Relaxed surfaces of AgBS2 (I-42d)

Miller indices refer to the conventional cell with roughly a = 5.5 Å, c = 8.7 Å. A slab's termination, or an adsorbate's site, needn't be the most stable one. Unless it was free, the lattice is the bulk crystal's, which may come from another functional.

A (110) slab (6 Ag, 6 B and 12 S atoms), relaxed in r2SCAN:
24
Lattice="5.7748 0 0 -0.5389 5.7496 0 0 0 24.818" pbc="T T F"
S 0.115 4.57 6.924
Ag 2.712 0.08 7.701
S 3.65 2.544 7.885
B 5.441 3.258 8.037
S 0.769 2.311 9.202
Ag -0.52 5.57 9.152
B 2.642 2.84 9.515
S 2.928 4.737 9.901
S 3.247 1.851 11.081
Ag -0.213 2.884 11.514
B 2.34 5.727 11.473
S 0.435 5.321 11.706
S 3.322 5.321 13.112
Ag 2.674 2.884 13.304
B 5.227 5.727 13.345
S 0.36 1.851 13.737
S 0.041 4.737 14.917
B -0.245 2.84 15.303
S 3.657 2.311 15.616
Ag 2.367 5.57 15.666
B 2.554 3.258 16.781
S 0.763 2.544 16.933
Ag 5.6 0.08 17.117
S 3.002 4.57 17.894

A (211) slab (10 Ag, 10 B and 20 S atoms), relaxed in r2SCAN with the first 15 atoms held:
40
Lattice="5.7748 0 0 -2.079 9.4604 0 0 0 26.1705" pbc="T T F"
S -1.324 7.116 11.123
Ag 0.269 3.42 11.207
Ag 0 0 11.798
S 3.442 1.034 11.881
S 3.711 4.167 11.926
S 1.563 6.604 12.26
B 3.426 6.041 12.389
B 3.157 2.621 12.979
S 1.293 2.898 13.487
Ag 0.808 8.661 13.57
Ag 0.539 5.242 14.161
S 3.981 6.275 14.244
S -1.525 9.408 14.289
S 4.181 2.385 14.623
B 0.269 1.822 14.752
S 4.382 5.873 7.242
S 0.514 3.285 7.417
B -0.188 4.91 8.097
S 3.858 1.927 8.711
B -0.073 2.147 8.728
Ag 3.292 7.433 8.818
Ag 3.18 4.398 8.936
S 1.064 8.412 9.474
S 0.851 5.311 9.589
S 0.971 1.19 9.868
B 2.971 0.833 10.024
B 0.548 6.907 10.639
B 3.758 7.867 15.355
S 1.887 8.166 15.773
Ag 3.605 4.372 16.186
Ag 2.928 1.033 16.42
S 1.176 5.197 16.611
S 0.616 2.062 16.688
S -0.959 7.728 16.989
B 0.922 7.135 17.125
B 0.115 3.846 17.282
Ag 5.054 0.123 18.035
S 4.622 3.867 18.517
Ag 3.532 6.076 18.618
S 1.547 7.575 18.841
